Relaxed surfaces of Cu2CdGeTe3Se (Cm)

Miller indices refer to the conventional cell with roughly a = 8.7 Å, b = 8.7 Å, c = 7.3 Å, beta = 125.9°. A slab's termination, or an adsorbate's site, needn't be the most stable one. Unless it was free, the lattice is the bulk crystal's, which may come from another functional.

A (31-1) slab (4 Cd, 8 Cu, 4 Ge, 4 Se and 12 Te atoms), relaxed in r2SCAN+rVV10 with the first 12 atoms held:
32
Lattice="7.2445 0 0 -0.3927 11.1883 0 0 0 24.5795" pbc="T T F"
Cu 0.912 11.131 10.626
Se 3.148 10.355 11.05
Cd 2.198 3.96 11.314
Te 4.885 3.176 11.578
Cu 3.315 8.104 11.878
Te 5.629 7.012 12.108
Ge 4.76 0.722 12.471
Te 0.042 0.15 12.829
Cu 5.98 4.746 13.267
Se 0.972 3.97 13.691
Cd 6.873 8.763 13.954
Te 2.315 7.979 14.218
Te 4.816 1.688 7.286
Ge 2.954 3.347 7.961
Se 6.034 5.543 8.21
Cu 3.782 5.442 8.623
Te -0.051 9.493 8.822
Cd 4.764 10.774 9.031
Cu 5.796 3.293 9.119
Te 1.028 2.226 9.421
Ge 6.888 7.086 9.811
Te 2.208 6.568 10.197
Cu 1.041 1.763 14.672
Te 3.509 0.558 14.795
Ge 2.194 5.503 15.046
Cu 4.027 9.401 15.382
Te 4.69 4.945 15.506
Cd 5.476 2.256 15.755
Se 6.022 8.936 16.423
Cu 6.272 6.646 16.497
Te 0.583 2.347 17.16
Te 0.893 5.217 17.331

A (130) slab (4 Cd, 8 Cu, 4 Ge, 4 Se and 12 Te atoms), relaxed in r2SCAN+rVV10 with the first 12 atoms held:
32
Lattice="7.2042 0 0 0.3039 11.249 0 0 0 24.5176" pbc="T T F"
Te 3.378 2.393 10.405
Cd 6.03 3.314 10.784
Te 5.149 9.622 10.944
Cu 0.321 10.483 11.301
Se 6.112 5.786 11.802
Ge 1.257 6.376 12.045
Te 0.143 1.493 12.472
Cu 2.52 2.355 12.826
Te 1.18 8.804 13.046
Cd 3.831 9.725 13.425
Te 2.646 4.784 13.585
Cu 5.023 5.646 13.942
Te 5.201 10.724 7.213
Te 5.637 7.866 7.516
Cu 6.742 0.875 8.15
Te 6.84 3.368 8.092
Cd 0.847 8.124 8.774
Cu 1.76 3.894 9.224
Se 1.439 10.672 9.159
Ge 3.79 11.204 9.424
Te 2.613 6.245 9.772
Cu 5.081 7.246 10.023
Se 3.643 0.984 14.419
Ge 6.031 1.55 14.737
Te 5.078 7.876 15.202
Cu 0.321 8.875 15.527
Cd 0.886 5.354 15.643
Te 5.716 3.945 15.776
Cu 2.533 11.105 15.904
Te 7.351 11.246 16.534
Ge 3.096 8.919 16.636
Se 1.339 7.406 17.176

A (22-3) slab (5 Cd, 10 Cu, 5 Ge, 5 Se and 15 Te atoms), relaxed in r2SCAN+rVV10 with the first 8 atoms held:
40
Lattice="6.0532 0 0 0.0595 16.8846 0 0 0 23.1324" pbc="T T F"
Te 3.234 15.649 11.378
Ge 4.647 0.937 11.512
Cu 4.488 5.219 11.6
Se 2.993 7.101 11.574
Cd 4.558 9.27 11.571
Te 3.013 11.618 11.645
Cu 4.675 13.548 11.708
Te 3.142 3.061 11.754
Te 2.754 16.137 6.986
Te 3.188 3.102 7.143
Te 2.97 7.464 7.261
Se 2.878 11.507 7.502
Ge 4.174 5.339 7.878
Cu 4.168 0.969 8.042
Cd 3.954 13.911 7.952
Cu 4.079 9.564 8.051
Te 0.163 9.318 9.291
Cu 1.717 15.793 9.284
Cd 1.499 2.874 9.441
Se 6.006 0.72 9.501
Cu 1.736 7.297 9.519
Ge 1.543 11.54 9.458
Te 6.07 5.356 9.576
Te 0.165 13.746 9.643
Te 0.219 4.972 13.474
Ge 1.594 7.196 13.608
Se 0.09 13.397 13.622
Cd 1.598 15.71 13.678
Te 6.002 1.105 13.759
Te 0.182 9.397 13.811
Cu 1.612 11.511 13.769
Cu 1.807 2.941 13.951
Ge 4.315 13.464 15.099
Cu 3.953 0.903 15.222
Cd 4.069 4.709 15.221
Cu 4.19 9.217 15.18
Te 2.891 7.195 15.847
Te 3.121 11.369 15.852
Te 3.218 15.564 16.029
Se 2.789 2.698 16.087

A (221) slab (5 Cd, 10 Cu, 5 Ge, 5 Se and 15 Te atoms), relaxed in r2SCAN+rVV10 with the first 8 atoms held:
40
Lattice="6.0532 0 0 0.1082 16.7637 0 0 0 23.1144" pbc="T T F"
Te 6.016 5.202 11.408
Ge 4.647 2.979 11.541
Cu 4.5 7.255 11.477
Te 0.176 13.698 11.519
Te 0.195 9.134 11.608
Cd 4.582 11.423 11.648
Cu 4.711 15.75 11.587
Se 5.983 0.951 11.706
Te 0.09 0.715 7.049
Te 0.398 4.792 7.001
Se 0.153 13.352 7.25
Te 0.289 9.29 7.277
Cu 5.156 2.842 7.865
Ge 5.179 15.327 7.898
Cd 5.05 6.879 8.022
Cu 5.164 11.402 7.987
Cu 1.451 5.203 9.292
Te 3.045 11.46 9.298
Cu 1.394 13.448 9.292
Te 3.181 3.233 9.377
Ge 1.709 9.21 9.428
Cd 1.497 1.018 9.523
Te 3.209 15.332 9.53
Se 2.944 7.13 9.625
Te 3.013 15.807 13.527
Te 3.118 7.503 13.627
Ge 1.75 13.509 13.648
Te 3.177 2.798 13.719
Cd 1.577 5.079 13.708
Cu 1.205 1.014 13.783
Cu 1.488 9.512 13.796
Se 2.986 11.414 13.774
Cu 4.94 11.524 15.029
Cu 5.146 3.302 15.217
Ge 5.113 7.359 15.21
Cd 5.291 16.025 15.18
Te 0.301 13.473 15.789
Se 6.049 5.339 15.898
Te 0.102 9.536 15.957
Te 0.421 1.429 16.172

A (132) slab (6 Cd, 12 Cu, 6 Ge, 6 Se and 18 Te atoms), relaxed in r2SCAN+rVV10 with the first 19 atoms held:
48
Lattice="11.1626 0 0 -3.0475 10.8194 0 0 0 25.0487" pbc="T T F"
Te -0.914 7.285 10.604
Ge 4.843 10.635 10.734
Te 6.556 8.66 10.77
Cu 4.136 1.096 11.194
Se 2.602 10.072 11.5
Cd 0.092 2.562 11.68
Te 1.78 0.317 11.795
Cu 7.304 3.877 11.943
Te 8.64 1.725 12.376
Te 4.947 3.1 12.542
Ge 3.235 5.075 12.507
Cu -0.52 6.355 12.967
Se 0.994 4.512 13.272
Cd 6.598 7.821 13.453
Te 8.286 5.576 13.567
Cu 2.648 9.137 13.715
Te 3.983 6.985 14.149
Te 0.291 8.359 14.314
Ge -1.422 10.334 14.279
Se -2.301 10.144 7.767
Te 7.944 0.365 8.196
Cu 10.4 1.019 8.335
Ge 9.429 5.636 8.557
Ge -0.077 10.206 8.55
Te 3.72 1.961 8.691
Cd 6.43 2.55 8.944
Te -0.224 3.395 8.986
Cu 2.179 3.857 9.145
Se 7.328 4.838 9.733
Te 3.283 5.934 9.93
Cd 1.597 8.206 9.923
Cu 5.708 6.473 9.979
Cu -2.198 9.476 10.065
Cu 8.941 0.9 14.775
Se 7.459 9.865 14.944
Cd 4.854 2.233 15.322
Te 3.734 10.601 15.507
Cu 0.978 3.642 15.582
Te 2.261 1.386 15.985
Ge 8.008 4.71 16.049
Te 9.774 2.796 16.275
Cu 4.286 6.144 16.534
Cd 0.047 6.684 16.587
Cu 6.973 8.291 16.645
Se 5.773 4.241 16.784
Te 2.085 5.086 17.409
Te 4.63 8.578 17.409
Te 8.617 6.67 17.651

A (13-3) slab (6 Cd, 12 Cu, 6 Ge, 6 Se and 18 Te atoms), relaxed in r2SCAN+rVV10 with the first 19 atoms held:
48
Lattice="11.1952 0 0 -3.084 10.8223 0 0 0 24.9686" pbc="T T F"
Te 3.003 4.399 10.723
Ge 0.555 5.317 10.712
Se 5.348 1.107 10.927
Cu 3.092 1.897 11.193
Te 4.785 8.22 11.468
Cd 2.211 9.343 11.605
Te 6.81 4.725 11.697
Cu 4.533 5.797 12.213
Te 9.308 1.299 12.49
Ge 6.86 2.217 12.479
Se 8.569 8.83 12.694
Cu 6.313 9.619 12.96
Te -0.105 5.121 13.234
Cd 8.516 6.243 13.372
Te 1.92 1.626 13.463
Cu -0.357 2.698 13.98
Ge -1.114 9.94 14.245
Te 1.334 9.022 14.256
Se 3.679 5.73 14.46
Te 3.946 0.105 7.618
Te 6.539 3.527 7.634
Se 3.873 7.562 7.552
Te 8.43 0.221 8.088
Cu 2.024 8.824 8.304
Cd 4.488 5.131 8.425
Cu 6.064 1.127 8.604
Te 7.874 7.519 8.773
Ge 5.507 8.583 8.966
Se -0.97 4.284 9.191
Cu 7.842 4.962 9.317
Te 1.806 0.43 9.558
Cd 10.164 1.698 9.724
Te 0.411 7.827 9.987
Cu -1.9 8.913 10.396
Cu 1.387 6.433 14.889
Te 6.158 2.15 15.097
Cd 3.531 3.203 15.105
Cu 3.078 10.511 15.127
Te 5.201 9.256 15.29
Cu 8.013 3.66 15.835
Te 7.538 6.077 16.025
Cd 10.249 0.164 16.118
Se 10.1 2.774 16.333
Ge 1.043 4.071 16.377
Ge 4.906 6.766 16.426
Cu -1.681 7.405 16.764
Te -1.579 9.921 16.806
Te 0.546 6.396 17.327

A (010) slab (3 Cd, 6 Cu, 3 Ge, 3 Se and 9 Te atoms), relaxed in r2SCAN+rVV10 with the first 8 atoms held:
24
Lattice="7.2042 0 0 -2.1988 6.9341 0 0 0 25.2035" pbc="T T F"
Cd 3.527 0.117 11.475
Se 3.609 2.79 11.475
Ge 5.958 3.429 11.475
Te -1.323 6.055 11.475
Te 0.143 2.543 13.505
Cu 2.52 3.476 13.506
Cu 0.017 0.009 13.728
Te 2.646 6.01 13.729
Ge 1.215 6.859 6.93
Te 3.182 2.61 7.088
Se -1.189 6.389 7.179
Cd 5.552 3.893 7.701
Te 2.533 6.048 9.156
Cu 4.933 6.909 9.238
Te 0.132 2.541 9.421
Cu 2.544 3.502 9.414
Te 3.509 2.597 15.676
Se -1.036 6.145 15.684
Ge 1.283 6.898 15.809
Cd -0.945 3.427 16.021
Cu 6.903 0.214 17.216
Cu 1.984 3.623 17.376
Te 2.523 6.035 17.898
Te 0.07 2.412 18.356

A (31-2) slab (4 Cd, 8 Cu, 4 Ge, 4 Se and 12 Te atoms), relaxed in r2SCAN+rVV10 with the first 12 atoms held:
32
Lattice="7.2445 0 0 0.3226 11.2358 0 0 0 24.3732" pbc="T T F"
Te 4.859 3.135 10.391
Cd 0.301 3.877 10.756
Te 6.613 10.327 10.842
Cu 1.36 0.028 11.449
Te 0.281 6.497 11.775
Ge 2.807 7.155 11.924
Se 1.527 2.208 12.449
Cu 3.763 3.057 12.696
Te 2.683 9.525 13.021
Cd 5.369 10.267 13.386
Te 4.114 5.481 13.472
Cu 6.428 6.418 14.079
Se 6.113 0.826 7.232
Te 7.378 6.949 7.642
Cu 0.664 1.995 8.134
Te 1.506 4.394 8.182
Cd 1.992 8.725 8.746
Te 2.344 0.258 9.035
Ge 4.969 0.762 9.215
Cu 3.581 5.019 9.371
Se 4.038 7.27 9.844
Cu 6.608 7.935 9.858
Te 5.115 1.704 14.329
Ge 0.424 2.322 14.614
Se 6.522 8.566 15.149
Cu 1.627 9.451 15.419
Cd 2.361 6.049 15.513
Te 7.273 4.639 15.782
Cu 3.769 0.499 16.015
Te 1.33 0.624 16.359
Ge 4.811 9.583 16.555
Te 2.834 8.063 17.295

A (132) slab (6 Cd, 12 Cu, 6 Ge, 6 Se and 18 Te atoms), relaxed in r2SCAN+rVV10 with the first 19 atoms held:
48
Lattice="11.1626 0 0 -3.0475 10.8194 0 0 0 24.883" pbc="T T F"
Te -0.914 7.285 10.604
Ge 4.843 10.635 10.734
Te 6.556 8.66 10.77
Cu 4.136 1.096 11.194
Se 2.602 10.072 11.5
Cd 0.092 2.562 11.68
Te 1.78 0.317 11.795
Cu 7.304 3.877 11.943
Te 8.64 1.725 12.376
Te 4.947 3.1 12.542
Ge 3.235 5.075 12.507
Cu -0.52 6.355 12.967
Se 0.994 4.512 13.272
Cd 6.598 7.821 13.453
Te 8.286 5.576 13.567
Cu 2.648 9.137 13.715
Te 3.983 6.985 14.149
Te 0.291 8.359 14.314
Ge -1.422 10.334 14.279
Te 1.451 8.913 7.088
Se -2.414 10.212 7.843
Ge -0.152 10.639 7.833
Te 7.962 0.332 8.17
Cu 10.348 1.128 8.354
Ge 9.434 5.713 8.532
Te 3.76 2.052 8.782
Cd 6.563 2.582 8.82
Te -0.238 3.47 8.99
Cu 2.161 3.913 9.141
Se 7.346 4.85 9.727
Cd 1.607 8.226 9.828
Te 3.293 5.94 10.002
Cu 5.717 6.466 9.997
Cu -2.223 9.442 10.122
Cu 8.657 0.864 14.791
Se 7.4 9.922 14.871
Cd 4.981 1.932 15.211
Cu 0.918 3.554 15.528
Te 3.563 10.542 15.652
Te 2.272 1.372 15.948
Ge 7.983 4.589 16.001
Cu 4.066 5.347 16.053
Te 9.742 2.683 16.206
Cu 7.914 8.26 16.299
Cd 0.049 6.566 16.492
Se 5.8 3.976 16.754
Te 2.005 4.921 17.407
Te 8.677 6.457 17.714

A (13-3) slab (6 Cd, 12 Cu, 6 Ge, 6 Se and 18 Te atoms), relaxed in r2SCAN+rVV10 with the first 19 atoms held:
48
Lattice="11.1952 0 0 -3.084 10.8223 0 0 0 24.7756" pbc="T T F"
Te 7.893 7.498 10.519
Ge 5.445 8.416 10.508
Se -0.957 4.207 10.723
Cu 7.982 4.996 10.989
Te 1.564 0.498 11.264
Cd 10.185 1.62 11.401
Te 0.505 7.825 11.493
Cu -1.772 8.897 12.01
Te 3.003 4.399 12.286
Ge 0.555 5.317 12.275
Se 5.348 1.107 12.49
Cu 3.092 1.897 12.756
Te 4.785 8.22 13.031
Cd 2.211 9.343 13.168
Te 6.81 4.725 13.259
Cu 4.533 5.797 13.776
Ge 6.86 2.217 14.041
Te 9.308 1.299 14.052
Se 8.569 8.83 14.256
Se -2.094 10.486 7.217
Te 0.474 6.695 7.387
Te 2.263 3.307 7.893
Cd -1.648 8.11 8.306
Cu 10.302 0.002 8.394
Te 1.685 10.662 8.66
Ge 2.386 0.852 8.784
Cu 0.417 4.676 8.878
Se 3.952 7.363 9.013
Te 6.63 3.683 9.235
Cu 1.641 8.119 9.168
Cd 4.075 4.723 9.594
Te 8.354 0.148 9.811
Cu 6.018 1.454 10.196
Cu 6.324 9.6 14.551
Te -0.17 5.229 14.827
Cu -0.131 2.776 14.914
Cd 8.396 6.301 15.008
Te 1.963 1.483 15.078
Cu 1.645 6.731 15.652
Te 1.159 9.136 15.812
Cd 3.938 3.074 16.071
Se 3.692 5.732 16.067
Ge -1.463 9.826 16.248
Cu 3.131 10.464 16.484
Te 6.436 2.129 16.624
Ge 5.479 7.012 16.991
Te 5.367 9.506 16.969
Te 7.578 5.923 17.695

A (13-2) slab (5 Cd, 10 Cu, 5 Ge, 5 Se and 15 Te atoms), relaxed in r2SCAN+rVV10 with the first 15 atoms held:
40
Lattice="7.2445 0 0 2.429 13.3046 0 0 0 25.3677" pbc="T T F"
Ge 2.191 9.766 10.779
Te 2.386 0.923 11.104
Cu 5.814 11.92 11.516
Se 5.717 3.117 11.631
Cd 6.943 0.757 11.914
Te 2.218 5.004 12.388
Cu 3.481 2.792 12.454
Te 5.629 6.968 12.625
Ge 6.936 4.719 13
Te 2.315 9.181 13.324
Cu 3.315 6.874 13.736
Se 5.647 11.375 13.852
Cd 6.873 9.015 14.135
Te 9.392 13.262 14.609
Cu 3.411 11.051 14.674
Se 1.141 0.369 7.207
Te 4.8 2.074 7.759
Te 0.962 4.069 8.229
Cu 6.379 0.264 8.474
Te 5.037 6.059 8.516
Ge 2.357 1.947 8.625
Cd 4.429 11.906 8.734
Cu 5.894 3.789 9.307
Se 8.336 8.201 9.384
Cd 2.532 5.934 9.665
Cu 6.214 7.527 10.181
Te 4.81 9.79 10.285
Te 8.126 12.051 10.338
Te 3.241 1.963 14.867
Cu 0.811 2.017 15.327
Ge 6.851 12.929 15.318
Te 7.106 4.267 15.65
Cd 4.348 4.292 15.842
Se 3.291 6.601 16.11
Cu 8.241 6.389 16.309
Te 6.908 8.367 16.909
Te 3.343 10.428 17.166
Cu 8.104 10.52 17.419
Te 6.511 12.368 17.767
Ge 4.331 8.067 17.932

A (10-1) slab (3 Cd, 6 Cu, 3 Ge, 3 Se and 9 Te atoms), relaxed in r2SCAN+rVV10 with the first 8 atoms held:
24
Lattice="7.2743 0 0 0 8.5692 0 0 0 22.3039" pbc="T T F"
Ge 5.807 4.285 10.624
Cd 5.68 0 10.739
Cu 2.175 2.031 10.794
Cu 2.175 6.538 10.794
Te 3.28 4.285 11.344
Se 3.157 0 11.625
Te 7.071 2.254 11.68
Te 7.071 6.315 11.68
Ge 1.199 0 6.676
Te 6.028 0 7.858
Cu 4.813 2.158 7.888
Cu 4.813 6.411 7.888
Cd 1.096 4.285 7.965
Se 5.751 4.285 8.148
Te 2.358 1.895 8.213
Te 2.358 6.675 8.213
Ge 3.22 0 14.075
Cd 3.003 4.285 14.241
Cu 6.884 2.252 14.254
Cu 6.884 6.317 14.254
Te 0.722 0 14.874
Se 0.515 4.285 15.025
Te 4.465 2.021 15.144
Te 4.465 6.548 15.144

A (131) slab (5 Cd, 10 Cu, 5 Ge, 5 Se and 15 Te atoms), relaxed in r2SCAN+rVV10 with the first 14 atoms held:
40
Lattice="7.2445 0 0 -2.6391 13.2646 0 0 0 25.2384" pbc="T T F"
Te 4.717 10.571 10.584
Cd 4.767 1.653 11.089
Te 0.884 12.388 11.366
Cu 1.305 3.684 11.645
Te 0.209 1.389 11.873
Ge 4.76 5.624 12.14
Se 3.541 3.551 12.519
Cu 1.139 7.857 12.585
Te 0.042 5.563 12.812
Cd 4.697 9.909 13.316
Te 3.453 7.38 13.594
Cu 1.235 11.94 13.872
Te 0.139 9.645 14.1
Ge 0.085 0.616 14.367
Ge 2.132 2.198 7.173
Te 1.981 11.293 7.366
Cu 3.46 13.239 7.815
Se 1.159 0.141 8.034
Te 4.697 2.056 8.271
Cu 5.898 4.123 8.814
Te 1.117 3.928 9.084
Cd 2.159 6.424 9.399
Te 4.93 6.304 9.555
Ge 2.193 10.705 9.802
Cu -1.273 8.532 9.995
Se 1.031 8.579 10.288
Cu -1.407 12.901 10.328
Se 3.471 11.763 14.788
Te 2.696 0.832 14.897
Cu 3.937 3.185 14.859
Cd 0.33 4.693 15.553
Te 6.07 2.285 15.918
Cu 3.822 6.75 16.071
Cd 0.103 11.899 16.439
Ge 0.085 8.488 16.533
Cu 3.973 10.354 16.593
Te 2.834 4.491 16.7
Se -1.162 6.522 16.834
Te 2.536 8.488 17.444
Te -1.189 10.223 18.071

A (13-2) slab (5 Cd, 10 Cu, 5 Ge, 5 Se and 15 Te atoms), relaxed in r2SCAN+rVV10 with the first 16 atoms held:
40
Lattice="7.2445 0 0 2.429 13.3046 0 0 0 25.1585" pbc="T T F"
Te 4.787 1.792 10.695
Cu 8.479 12.885 10.761
Te 0.954 3.756 10.931
Ge 2.261 1.507 11.307
Te 4.885 5.969 11.631
Cu 5.884 3.662 12.043
Se 8.216 8.163 12.159
Cd 2.198 5.803 12.442
Te 4.717 10.05 12.916
Cu 5.98 7.839 12.981
Te 8.128 12.014 13.152
Ge 2.191 9.766 13.527
Te 2.386 0.923 13.852
Cu 5.814 11.92 14.264
Se 5.717 3.117 14.379
Cd 6.943 0.757 14.662
Te 7.495 3.102 6.75
Se 3.509 5.134 7.811
Cd 5.23 3.217 8.268
Te 7.243 6.991 8.349
Cu 0.716 1.422 8.42
Cu 1.229 4.721 8.523
Te 3.413 8.91 8.681
Ge 4.746 6.713 9.108
Te 7.536 11.134 9.12
Cu 8.338 8.804 9.807
Se 3.507 13.137 10.028
Cd 5.009 10.718 10.112
Te 2.043 4.905 15.143
Cu 3.514 2.792 15.257
Te 5.69 6.799 15.374
Cu 3.238 6.968 15.789
Ge 6.815 4.426 16.221
Cd 6.825 9.123 16.159
Te 2.336 9.284 16.161
Se 5.591 11.379 16.633
Cu 3.245 11.568 16.754
Ge 6.866 13.275 17.423
Te 7.052 0.389 17.513
Te 2.88 1.899 17.603

A (31-3) slab (10 Cd, 20 Cu, 10 Ge, 10 Se and 30 Te atoms), relaxed in r2SCAN+rVV10 with the first 30 atoms held:
80
Lattice="13.5463 0 0 2.7369 14.2889 0 0 0 25.488" pbc="T T F"
Se 1.4 6.141 10.779
Se 2.768 13.286 10.779
Ge 10.128 4.366 10.917
Ge 11.497 11.51 10.917
Te 12.085 2.704 11.414
Te 13.453 9.849 11.414
Te 10.786 6.813 11.613
Te 12.155 13.957 11.613
Cu 7.348 1.19 11.663
Cu 8.717 8.335 11.663
Cd 6.116 5.263 12.134
Cd 7.484 12.408 12.134
Te 8.232 3.442 12.462
Te 9.6 10.587 12.462
Cu 3.493 1.929 12.712
Cu 4.862 9.073 12.712
Se 5.446 0.554 12.99
Se 6.815 7.699 12.99
Ge 1.997 5.923 13.129
Ge 3.366 13.068 13.129
Te 3.954 4.262 13.625
Te 5.322 11.406 13.625
Te 1.287 1.226 13.825
Te 2.655 8.37 13.825
Cu 12.763 2.748 13.875
Cu 14.132 9.892 13.875
Cd 11.531 6.821 14.345
Cd 12.899 13.965 14.345
Te 13.647 5 14.673
Te 15.016 12.144 14.673
Te 14.487 10.209 7.22
Te 11.455 0.169 7.755
Te 13.035 7.838 7.753
Cu 13.175 12.194 7.936
Ge 4.729 2.733 8.247
Ge 6.014 9.815 8.288
Cd 9.389 1.797 8.422
Cd 10.632 8.951 8.477
Se 9.678 4.473 8.59
Se 10.939 11.647 8.584
Cu 7.735 5.736 8.908
Cu 9.058 13.033 8.888
Te 6.752 1.188 9.156
Te 8.057 8.235 9.173
Te 5.363 5.148 9.356
Te 6.76 12.223 9.35
Cd 15.567 10.842 9.766
Cu 3.547 6.737 9.995
Cu 4.906 13.764 9.972
Te 3.029 1.825 10.158
Te 4.265 9.128 10.222
Cu 11.557 0.38 10.304
Cu 12.877 7.611 10.302
Cd 0.974 3.584 10.466
Cu 8.885 3.527 14.963
Cu 10.108 10.577 14.954
Se 12.179 9.318 15.143
Se 10.905 2.117 15.234
Ge 5.962 0.474 15.383
Ge 7.431 7.492 15.363
Te 10.617 12.967 15.728
Te 9.412 5.869 15.914
Cu 4.681 4.304 16.099
Cu 6.001 11.432 16.096
Te 6.757 2.798 16.186
Te 8.048 9.869 16.22
Cd 2.117 1.424 16.569
Cd 3.6 8.537 16.566
Cu 1.472 5.303 16.761
Te 5.584 6.571 16.929
Te 6.874 13.743 16.897
Cu 15.815 12.369 17.128
Ge 13.345 9.263 17.201
Ge 11.138 0.79 17.289
Cu 12.473 13.216 17.336
Se 4.124 10.936 17.391
Se 2.915 3.704 17.527
Te 13.509 0.407 18.143
Te 14.847 7.42 18.061
Te 13.731 11.406 18.469

A (011) slab (5 Cd, 10 Cu, 5 Ge, 5 Se and 15 Te atoms), relaxed in r2SCAN+rVV10 with the first 16 atoms held:
40
Lattice="8.552 0 0 -4.2166 10.3707 0 0 0 25.5704" pbc="T T F"
Ge -1.932 8.421 10.925
Cd 2.176 8.403 10.898
Te 6.465 0.84 11.014
Te 2.189 0.654 11.141
Te 0.259 3.98 12.017
Se 4.236 4.019 12.073
Cu 4.318 1.617 12.156
Cu 0.042 1.433 12.281
Ge 2.344 4.881 13.338
Cd 6.452 4.862 13.311
Te -2.027 7.67 13.428
Te 2.249 7.485 13.554
Te 4.535 0.44 14.43
Se -0.04 0.478 14.487
Cu 4.377 8.447 14.57
Cu 0.101 8.264 14.695
Te 4.543 0.729 7.096
Se -0.079 0.908 7.229
Te 2.238 4.539 8.277
Cu 4.347 9.293 8.259
Cu 0.187 9.071 8.384
Ge 6.569 1.65 8.496
Cd 2.209 1.773 8.48
Te 6.47 4.222 8.491
Cu 0.121 4.843 9.615
Te 4.546 7.351 9.674
Cu 4.286 4.674 9.756
Se -0.044 7.343 9.803
Ge 6.623 1.305 15.804
Te 2.26 3.93 15.797
Cd 2.177 0.998 15.939
Te 6.613 3.931 15.981
Cu 4.418 4.972 16.403
Cu 0.187 5.18 16.383
Se -0.072 7.403 16.92
Te 4.64 7.374 16.905
Cd 2.195 8.475 17.53
Te 6.607 0.712 18.291
Te 2.23 0.3 18.574
Ge -1.877 8.034 18.665

A (241) slab (14 Cd, 28 Cu, 14 Ge, 14 Se and 42 Te atoms), relaxed in r2SCAN+rVV10 with the first 40 atoms held:
112
Lattice="14.4889 0 0 2.0363 18.4079 0 0 0 25.6679" pbc="T T F"
Ge 6.936 7.731 11.346
Ge 14.181 7.731 11.346
Te 3.06 14.539 11.396
Te 10.305 14.539 11.396
Cd 4.304 17.083 11.427
Cd 11.549 17.083 11.427
Se 5.717 5.627 11.471
Se 12.962 5.627 11.471
Te 2.218 7.589 12.005
Te 9.462 7.589 12.005
Cu 3.315 9.894 12.058
Cu 10.559 9.894 12.058
Cu 6.05 0.624 12.224
Cu 13.295 0.624 12.224
Te 6.991 16.726 12.173
Te 14.235 16.726 12.173
Ge 2.261 2.49 12.951
Ge 9.505 2.49 12.951
Te 5.629 9.298 13.001
Te 12.874 9.298 13.001
Cd 6.873 11.842 13.032
Cd 14.118 11.842 13.032
Se 1.042 0.387 13.076
Se 8.286 0.387 13.076
Te 4.787 2.348 13.61
Te 12.031 2.348 13.61
Cu 5.884 4.653 13.663
Cu 13.129 4.653 13.663
Te 2.315 11.485 13.778
Te 9.56 11.485 13.778
Cu 3.411 13.791 13.829
Cu 10.656 13.791 13.829
Te 0.954 4.057 14.606
Te 8.198 4.057 14.606
Cd 2.198 6.601 14.637
Cd 9.442 6.601 14.637
Ge 6.866 15.657 14.556
Ge 14.111 15.657 14.556
Se 5.647 13.554 14.681
Se 12.892 13.554 14.681
Te 13.28 5.206 7.183
Te 11.37 14.042 7.338
Te 4.105 14.07 7.354
Ge 8.942 18.193 7.651
Ge 16.15 18.24 7.696
Te 3.122 6.296 7.922
Te 10.773 6.295 7.936
Cu 15.142 6.594 8.031
Cu 5.63 15.911 8.036
Cu 12.877 15.89 8.044
Se 7.943 16.041 8.24
Se 15.185 16.059 8.247
Te 11.528 17.949 8.727
Te 4.256 17.951 8.72
Cd 4.244 8.588 8.848
Te 7.076 8.567 8.887
Cd 11.486 8.743 8.938
Te 14.287 8.812 8.961
Cu 10.731 1.527 9.522
Cu 3.359 1.58 9.538
Cd 14.153 4.03 9.6
Cu 7.956 10.797 9.61
Ge 4.336 13.033 9.647
Ge 11.556 13.022 9.639
Te 5.836 1.256 9.739
Cu 15.391 10.944 9.686
Te 13.205 1.348 9.788
Se 3.217 10.843 9.838
Se 10.314 10.877 9.858
Cd 6.981 3.67 10.299
Cu 3.5 5.956 10.447
Te 6.854 12.873 10.396
Te 14.086 12.906 10.419
Cu 8.023 15.193 10.427
Cu 15.277 15.212 10.426
Cu 10.798 6.016 10.482
Te 2.353 3.624 10.565
Te 9.738 3.593 10.553
Te 2.24 15.835 15.093
Te 9.487 15.835 15.068
Te 4.892 6.164 15.436
Te 12.158 6.274 15.375
Cu 3.485 18.18 15.36
Cu 10.67 18.226 15.412
Cu 5.929 8.553 15.469
Cu 13.127 8.676 15.48
Ge 9.425 10.179 16.126
Cd 12.378 1.112 16.185
Ge 2.275 10.19 16.154
Cd 5.023 1.291 16.253
Se 8.163 8.179 16.28
Se 15.356 8.2 16.281
Te 5.624 17.165 16.28
Te 12.839 17.151 16.276
Cu 6.074 12.03 16.397
Cu 13.317 11.997 16.38
Cd 2.346 13.501 16.403
Cd 9.602 13.506 16.397
Cu 8.914 2.622 16.545
Cu 1.374 3.411 17.077
Te 4.683 10.076 17.092
Te 11.839 10.117 17.113
Te 0.415 1.021 17.273
Te 7.483 0.813 17.429
Ge 12.274 4.649 17.353
Cu 1.358 6.231 17.504
Ge 3.513 5.271 17.555
Se 10.857 2.892 17.783
Te 15.408 11.723 17.818
Te 8.16 11.753 17.826
Se 3.594 2.973 17.894
Te 14.327 4.758 18.797

A (40-3) slab (6 Cd, 12 Cu, 6 Ge, 6 Se and 18 Te atoms), relaxed in r2SCAN+rVV10 with the first 18 atoms held:
48
Lattice="8.5692 0 0 -4.2846 12.4819 0 0 0 26.0773" pbc="T T F"
Se 0 5.158 10.883
Ge 4.285 0.437 11.192
Cd 0 0.347 11.338
Te 2.254 1.943 11.86
Te 6.315 1.943 11.86
Cu -2.253 9.473 12.355
Cu 2.253 9.473 12.355
Te 0 10.688 12.58
Se 4.285 10.647 12.884
Ge 0 5.925 13.193
Cd 4.285 5.835 13.339
Te -2.03 7.431 13.861
Te 2.03 7.431 13.861
Cu 2.253 2.48 14.357
Cu 6.316 2.48 14.357
Te 0 3.694 14.581
Se 4.285 3.653 14.885
Ge 4.285 11.413 15.194
Ge 0 2.189 6.988
Te 1.936 3.821 7.773
Te 6.634 3.821 7.773
Cd 4.285 2.428 8.093
Te 4.285 12.418 8.498
Ge 4.285 7.357 8.737
Se 0 12.33 8.832
Cu -2.11 11.271 8.888
Cu 2.11 11.271 8.888
Te -2.362 8.957 9.817
Te 2.362 8.957 9.817
Cd 0 7.575 9.885
Cu 2.095 4.014 10.324
Cu 6.474 4.014 10.324
Te 4.285 5.349 10.581
Cd 0 10.971 15.438
Te 2.138 0.36 15.745
Te 6.431 0.36 15.745
Cu -2.057 8.015 16.367
Cu 2.057 8.015 16.367
Te 4.285 9.275 16.673
Se 0 8.986 17.01
Ge 4.285 4.496 17.194
Cd 0 4.341 17.417
Cu 2.021 1.598 17.897
Cu 6.548 1.598 17.897
Te 2.271 5.96 17.904
Te 6.298 5.96 17.904
Te 4.285 2.332 18.64
Se 0 2.102 18.789
